Relaxed surfaces of Sr5Ga6O14 (Cmc21)

Miller indices refer to the conventional cell with roughly a = 11.8 Å, b = 11.5 Å, c = 11.0 Å. A slab's termination, or an adsorbate's site, needn't be the most stable one. Unless it was free, the lattice is the bulk crystal's, which may come from another functional.

A (111) slab (24 Ga, 56 O and 20 Sr atoms), relaxed in r2SCAN with the first 41 atoms held:
100
Lattice="8.2276 0 0 0.2125 13.665 0 0 0 28.9253" pbc="T T F"
O 1.975 6.895 12.013
O 5.519 7.178 12.175
O 2.439 13.271 12.242
O 6.444 10.163 12.349
Ga 1.046 12.04 12.291
Sr 6.061 1.284 12.429
O 1.826 10.379 12.541
Ga 1.392 5.28 12.749
Sr 7.872 8.173 12.685
O 5.167 12.793 12.691
Sr 1.188 1.761 12.849
O 3.762 2.144 13.432
Ga 6.411 11.619 13.404
Ga 6.756 4.326 13.46
O 7.985 12.622 13.48
O 8.045 5.629 13.692
O 7.425 2.657 13.924
O 2.635 4.918 14.074
Sr 4.17 6.809 14.163
O 3.838 9.229 14.268
Ga 2.169 10.078 14.399
Sr 3.632 13.4 14.485
Ga 3.829 3.551 14.577
O 5.363 4.618 14.657
O 0.927 8.802 14.806
O 5.827 11.356 15.159
O 6.374 8.221 15.405
O 2.284 11.59 15.387
O 1.216 1.317 15.5
Ga 5.195 9.647 15.465
Ga 7.789 2.25 15.719
O 6.663 0.901 16.223
Sr 1.529 5.26 16.219
Ga 8.029 8.689 16.241
Sr 8.158 12.354 16.203
O 3.211 3.355 16.332
Sr 6.401 5.795 16.562
O 7.912 3.756 16.715
O 3.752 0.502 16.782
O 3.828 6.461 16.77
Ga 2.395 1.768 16.854
O 4.092 1.221 7.55
Sr 4.08 3.894 7.943
Ga 2.68 1.094 8.715
O 1.686 13.442 8.734
Ga 5.428 1.063 8.83
O 6.759 13.305 8.947
O 2.252 2.839 9.022
O 5.821 2.826 9.087
O 1.336 6.155 9.075
Ga 8.125 7.193 9.327
Sr 1.957 10.429 9.435
O 8.013 8.937 9.547
O 6.849 5.962 9.611
Sr 8.126 3.638 9.776
O 3.185 8.461 9.813
Ga 8.406 13.604 9.772
Sr 6.485 10.889 9.924
O 3.988 5.451 10.06
Ga 2.669 6.789 10.213
O 4.075 0.788 10.303
O 4.072 11.321 10.315
O 0.321 11.92 10.603
O 7.978 1.32 10.933
Ga 5.59 5.848 10.946
Sr 3.643 3.254 11.09
Ga 3.943 12.856 11.232
O 1.353 3.839 11.696
O 5.996 4.17 11.792
Sr 4.139 9.305 11.844
O 8.324 7.067 17.161
O 4.442 9.569 17.152
O 7.908 10.094 17.39
Sr 3.588 11.842 17.415
Ga 5.398 0.92 17.609
Ga 3.825 7.951 17.857
O 1.471 12.68 18.258
Sr 3.814 4.402 18.45
O 1.825 2.088 18.552
O 2.262 8.279 18.729
O 5.729 13.017 18.715
O 5.312 2.342 18.761
Ga 1.013 6.963 18.834
O 1.538 5.217 18.863
Sr 7.922 3.329 19.043
O 6.151 5.101 19.128
Sr 6.082 10.055 19.114
O 5.076 7.818 19.259
Ga 1.39 0.442 19.37
Sr 1.321 10.435 19.439
Ga 6.451 6.768 19.63
O 3.815 11.065 19.804
O 7.962 7.595 20.049
O 7.954 0.885 20.083
Ga 7.093 13.065 20.199
O 7.622 11.383 20.384
Ga 4.331 12.655 20.356
O 2.853 0.32 20.522
Sr 4.595 1.859 20.913
O 5.655 13.428 21.378

A (110) slab (24 Ga, 56 O and 20 Sr atoms), relaxed in r2SCAN with the first 50 atoms held:
100
Lattice="8.2276 0 0 0 10.9126 0 0 0 31.9515" pbc="T T F"
O 1.975 3.985 11.949
O 5.519 4.309 11.908
Ga 2.169 7.964 11.939
Sr 8.158 10.867 12.01
O 3.838 7.207 12.345
O 0.927 7.189 13.032
Ga 5.195 8.261 13.049
Sr 3.594 0.389 13.363
O 1.359 1.341 13.476
O 5.977 1.63 13.452
Ga 1.392 3.139 13.509
Sr 4.17 5.212 13.718
O 6.374 7.086 13.86
O 8.045 3.985 14.052
Ga 8.029 7.964 14.246
O 4.379 9.215 14.422
O 7.905 9.765 14.358
Ga 6.756 2.805 14.652
O 2.635 3.647 14.785
O 5.363 3.759 15.432
Sr 1.188 0.389 15.707
Sr 6.061 10.668 15.659
O 3.762 1.046 15.942
O 0.165 7.207 15.925
Ga 3.761 8.315 15.941
O 7.425 1.751 16.027
Ga 3.829 2.859 16.01
O 3.828 6.502 16.009
Sr 6.401 5.845 16.245
Sr 1.529 5.212 16.293
O 2.227 9.215 16.52
O 4.955 9.103 17.166
Ga 0.834 8.261 17.3
O 3.211 3.759 17.529
O 7.912 4.309 17.594
Ga 7.789 2.507 17.705
O 7.773 9.442 17.899
O 1.216 1.63 18.091
Sr 3.42 10.668 18.233
Ga 6.198 8.595 18.442
O 6.231 6.798 18.476
O 1.613 7.086 18.5
Sr 3.996 5.845 18.588
O 6.663 1.733 18.919
Ga 2.395 2.805 18.902
O 3.752 1.751 19.606
Sr 7.66 5.411 19.942
Ga 5.421 2.507 20.013
O 5.615 9.442 20.002
O 2.071 9.765 20.043
O 0.345 6.923 7.749
O 4.119 6.461 7.835
Sr 1.929 5.148 7.862
Sr 6.586 5.827 8.037
O 2.302 9.167 8.136
Ga 3.765 8.144 8.224
O 8.059 3.977 8.651
Ga 0.916 8.161 8.945
O 4.992 9.167 9.053
O 3.284 3.89 9.272
Ga 8.161 2.53 9.637
O 8.03 9.291 9.856
Sr 3.18 10.729 9.859
O 1.449 1.629 10.013
O 6.407 6.776 10.217
O 1.999 7.193 10.198
Ga 6.357 8.621 10.202
Sr 4.162 5.785 10.406
Ga 2.708 2.889 10.634
O 6.947 1.83 10.724
O 3.994 1.723 11.316
Ga 5.615 2.498 11.792
O 5.907 9.413 11.834
Sr 7.758 5.523 11.895
O 2.291 9.776 11.875
Sr 8.06 0.067 20.056
O 1.683 3.957 20.118
O 5.299 4.32 20.077
Ga 1.975 7.954 20.16
O 3.596 7.179 20.635
O 0.643 7.286 21.228
Ga 4.882 8.345 21.317
Sr 3.428 0.329 21.545
O 1.183 1.32 21.734
Ga 1.233 3.164 21.749
O 5.591 1.736 21.754
O 6.141 7.085 21.938
O 7.788 3.834 22.096
Sr 4.41 5.273 22.093
Ga 7.657 7.986 22.315
O 4.306 9.347 22.679
O 2.598 3.711 22.898
Ga 6.674 2.704 23.006
O 7.759 9.433 23.3
Ga 3.825 2.688 23.728
O 5.288 3.711 23.815
Sr 1.004 0.371 23.914
O 3.471 1.004 24.117
Sr 5.661 10.604 24.09
O 7.245 1.467 24.202

A (221) slab (36 Ga, 84 O and 30 Sr atoms), relaxed in r2SCAN with the first 59 atoms held:
150
Lattice="8.2276 0 0 0.2125 23.3235 0 0 0 27.3338" pbc="T T F"
Sr 3.594 7.146 11.548
O 1.975 11.01 11.494
Ga 6.411 15.934 11.498
O 5.519 11.328 11.569
O 4.379 4.82 11.803
Sr 7.872 12.426 11.778
O 7.905 5.358 11.937
O 1.359 7.998 11.989
Sr 3.632 17.948 12.034
Sr 1.529 0.414 12.142
O 5.977 8.276 12.069
Sr 6.401 1.025 12.32
O 3.828 1.722 12.332
O 0.165 2.412 12.502
Ga 8.001 20.709 12.51
O 1.428 19.752 12.562
Ga 1.392 9.668 12.655
O 3.423 21.942 12.787
Ga 3.761 3.442 12.907
Ga 2.169 14.737 12.886
O 3.838 13.885 13
O 8.125 22.435 13.041
O 5.827 16.177 13.256
O 2.284 16.465 13.409
O 6.876 19.557 13.373
Sr 6.061 5.744 13.473
O 8.045 10.269 13.461
Ga 6.756 8.953 13.606
Sr 4.17 11.534 13.581
O 0.927 13.626 13.637
Sr 1.188 6.32 13.741
Ga 2.607 20.566 13.735
O 2.227 4.08 13.766
O 2.635 9.694 14.028
Ga 5.195 14.623 14.031
Sr 8.158 17.428 13.977
O 3.965 19.331 14.022
Ga 0.834 2.913 14.16
O 3.762 6.851 14.193
O 4.955 3.748 14.332
O 6.374 13.238 14.375
Sr 3.996 0.198 14.514
O 7.425 7.481 14.521
O 6.231 1.129 14.744
O 5.363 9.57 14.672
Ga 5.633 19.896 14.669
O 1.613 1.39 14.868
Ga 3.829 8.524 14.896
Ga 8.029 13.923 15.046
O 7.773 3.806 15.137
Ga 6.198 2.822 15.346
O 1.975 21.222 15.342
Sr 3.594 17.358 15.396
O 5.519 21.539 15.418
Sr 7.872 22.637 15.626
O 4.379 15.032 15.652
O 7.905 15.57 15.786
O 1.359 18.209 15.837
Sr 3.42 4.836 15.882
Sr 3.981 20.184 7.698
O 4.569 17.976 7.986
Sr 1.925 13.597 8.227
O 1.724 20.886 8.204
O 6.037 21.002 8.342
Sr 4.306 7.566 8.382
Sr 6.537 14.231 8.476
O 4.067 14.825 8.536
O 0.327 15.355 8.542
O 7.945 12.18 8.621
Ga 7.994 10.444 8.868
O 1.243 9.433 8.977
O 3.253 11.811 8.95
Ga 3.955 16.588 8.991
O 4.019 3.784 9.066
Ga 1.395 22.352 9.09
O 6.65 9.322 9.344
O 2.412 6.351 9.399
Ga 2.467 4.591 9.531
O 5.752 6.218 9.572
Sr 6.221 18.76 9.642
O 8.149 23.206 9.588
Ga 6.812 21.896 9.679
Ga 2.604 10.409 9.846
Sr 4.203 1.524 9.878
O 2.375 17.128 9.867
O 1.255 3.412 10.031
O 3.932 9.091 10.12
Sr 1.47 19.296 10.1
O 2.841 22.929 10.055
Ga 5.35 4.565 10.175
Ga 0.969 15.917 10.159
Sr 8.056 7.285 10.275
O 3.911 19.997 10.381
O 6.411 3.098 10.543
O 5.115 16.82 10.501
Sr 4.155 13.321 10.674
O 7.677 20.548 10.656
O 5.521 22.747 10.744
Ga 5.556 9.691 10.842
O 6.484 14.236 10.845
O 1.765 14.454 11.002
Ga 4.021 21.676 11.04
O 7.936 16.97 11.078
Ga 8.082 3.702 11.205
O 5.848 18.566 15.987
Sr 1.602 10.712 16.072
O 3.844 11.98 16.083
Ga 7.808 7.622 16.345
Sr 6.239 11.203 16.274
O 1.203 6.63 16.439
O 8.26 12.59 16.358
Ga 1.42 19.885 16.56
Ga 1.837 1.638 16.733
O 3.36 8.817 16.655
O 7.873 9.352 16.776
Ga 3.773 13.666 16.797
O 3.512 0.794 16.986
O 5.525 3.218 17.023
O 1.947 3.381 17.022
O 7.977 20.508 17.016
O 6.632 6.451 17.166
Sr 6.029 16.024 17.402
O 0.537 0.582 17.482
O 2.184 14.218 17.479
Ga 6.89 19.116 17.53
Ga 2.385 7.508 17.638
Sr 4.544 21.76 17.64
Ga 4.907 1.689 17.667
Sr 8.15 4.517 17.686
Sr 1.203 16.44 17.656
O 3.758 6.257 17.831
O 3.701 17.136 17.882
O 2.762 20.071 17.851
Ga 0.924 13.018 18.001
Ga 5.273 7.166 18.145
O 4.987 13.964 18.194
O 7.521 17.635 18.29
Ga 4 18.813 18.251
O 5.984 0.446 18.372
O 1.499 11.38 18.542
O 5.466 19.784 18.598
Ga 7.611 1.303 18.653
O 6.097 11.313 18.822
Sr 3.695 10.172 18.89
Ga 6.354 13.054 18.855
O 7.865 13.996 18.942
O 1.819 8.426 19.045
O 5.588 8.54 19.158
Sr 7.948 9.645 19.182
O 7.686 2.871 19.328

A (001) slab (24 Ga, 56 O and 20 Sr atoms), relaxed in r2SCAN with the first 38 atoms held:
100
Lattice="8.2276 0 0 0.4251 16.4497 0 0 0 26.3126" pbc="T T F"
O 3.06 5.303 11.393
O 3.273 13.528 11.393
O 3.636 2.559 11.504
O 5.788 4.656 11.504
O 3.848 10.784 11.504
O 6.001 12.881 11.504
O 0.242 6.036 11.731
O 2.4 8.139 11.731
O 0.455 14.261 11.731
O 2.613 16.364 11.731
O 0.11 2.495 12.055
O 5.944 8.18 12.055
O 0.322 10.719 12.055
O 6.156 16.405 12.055
Sr 1.954 3.795 12.957
Sr 4.595 6.37 12.957
Sr 2.166 12.02 12.957
Sr 4.808 14.595 12.957
Sr 8.085 0.147 13.156
Sr 8.297 8.372 13.156
Sr 4.421 1.5 13.591
Sr 6.827 3.844 13.591
Sr 4.634 9.725 13.591
Sr 7.039 12.068 13.591
O 4.253 4.079 14.248
O 4.466 12.304 14.248
O 6.657 1.612 14.543
O 6.869 9.837 14.543
O 2.038 1.589 14.832
O 6.799 6.228 14.832
O 2.251 9.813 14.832
O 7.012 14.453 14.832
O 1.352 7.056 14.935
O 1.564 15.281 14.935
O 0.59 4.163 14.953
O 4.263 7.743 14.953
O 0.802 12.388 14.953
O 4.476 15.968 14.953
Sr 1.75 4.218 8.407
Sr 4.268 6.603 8.376
Sr 1.994 12.224 8.382
Sr 0.508 16.379 8.446
Sr 4.52 14.743 8.471
O 4.061 4.216 8.824
O 4.29 12.501 8.853
O 1.949 6.446 9.018
O 2.089 14.772 9.014
O 1.406 1.816 9.397
O 6.796 15.078 9.408
O 4.059 0.393 9.491
O 6.865 1.395 9.52
O 7.915 4.166 9.492
O 6.361 6.759 9.478
O 4.292 8.63 9.492
O 6.96 9.754 9.526
O 1.74 10.241 9.499
O 8.187 12.403 9.48
Ga 5.706 0.243 10.307
Ga 8.049 2.546 10.304
Ga 5.994 8.445 10.254
Ga 8.293 10.658 10.262
Ga 2.777 1.218 10.524
Ga 7.161 5.514 10.51
Ga 3.006 9.399 10.502
Ga 7.4 13.655 10.513
Ga 4.276 4.089 10.601
Ga 4.503 12.23 10.616
Ga 1.817 6.592 10.823
Ga 2.047 14.775 10.897
Ga 0.231 5.826 15.626
Ga 2.59 8.155 15.628
Ga 0.446 14.099 15.712
Ga 2.776 16.366 15.711
Ga 5.604 6.979 16.05
Ga 1.535 11.079 16.047
Ga 5.804 15.253 16.03
Ga 1.333 2.783 16.073
Ga 4.198 4.12 16.094
Ga 4.426 12.403 16.083
Ga 6.682 1.563 16.34
Ga 6.885 9.951 16.303
O 5.4 2.862 16.847
O 2.741 3.472 17.03
O 4.981 5.562 17.021
O 5.726 11.224 16.953
O 3.031 11.572 16.991
O 5.072 13.86 16.997
O 5.897 0.129 17.195
O 8.123 2.394 17.155
O 6.223 8.388 17.177
O 8.474 10.317 17.179
O 8.245 5.929 17.434
O 2.37 0.18 17.454
O 2.587 8.275 17.453
O 8.528 13.843 17.455
Sr 6.858 4.251 18.045
Sr 4.193 9.737 18.016
Sr 3.913 1.486 18.147
Sr 0.397 8.057 18.105
Sr 6.825 12.921 18.296
